Relaxed surfaces of ZrTiZnN (P63mc)

Miller indices refer to the conventional cell with roughly a = 3.2 Å, c = 13.2 Å. A slab's termination, or an adsorbate's site, needn't be the most stable one. Unless it was free, the lattice is the bulk crystal's, which may come from another functional.

A (0001) slab with OH added as an adsorbate (HN6OTi6Zn6Zr6), relaxed in RPBE with the first 15 atoms held:
26
Lattice="0 5.5108 0 -4.7725 2.7554 0 0 0 26.5514" pbc="T T F"
Zn -1.591 0.918 6.35
Zn -3.182 3.674 6.35
Zn 0 3.674 6.35
Ti -3.182 1.837 8.45
Ti 0 1.837 8.45
Ti -1.591 4.592 8.45
N 0 0 9.518
N -1.591 2.755 9.518
N -3.182 5.511 9.518
Zr -1.591 0.918 10.845
Zr -3.182 3.674 10.845
Zr 0 3.674 10.845
Zn -3.182 1.837 13.207
Zn 0 1.837 13.207
Zn -1.591 4.592 13.207
Ti -1.591 0.918 15.431
Ti -3.182 3.674 15.439
Ti 0 3.674 15.439
N -4.772 2.755 16.47
N -1.591 2.756 16.47
N -3.182 5.511 16.47
Zr -3.159 1.824 17.799
Zr -0.022 1.824 17.799
Zr -1.591 4.618 17.8
O -1.591 0.918 19.198
H -1.589 0.921 20.167

A (0001) slab with OH added as an adsorbate (HN6OTi6Zn6Zr6), relaxed in RPBE with the first 15 atoms held:
26
Lattice="0 5.5108 0 -4.7725 2.7554 0 0 0 26.5514" pbc="T T F"
Zn -1.591 0.918 6.35
Zn -3.182 3.674 6.35
Zn 0 3.674 6.35
Ti -3.182 1.837 8.45
Ti 0 1.837 8.45
Ti -1.591 4.592 8.45
N 0 0 9.518
N -1.591 2.755 9.518
N -3.182 5.511 9.518
Zr -1.591 0.918 10.845
Zr -3.182 3.674 10.845
Zr 0 3.674 10.845
Zn -3.182 1.837 13.207
Zn 0 1.837 13.207
Zn -1.591 4.592 13.207
Ti -1.595 0.921 15.438
Ti -3.178 3.676 15.438
Ti 0 3.67 15.438
N 0 0 16.453
N -1.591 2.756 16.464
N -3.182 5.511 16.464
Zr 0 1.806 17.816
Zr -3.208 1.852 17.816
Zr -1.564 4.608 17.817
O 0 0 19.226
H -4.771 2.757 20.196
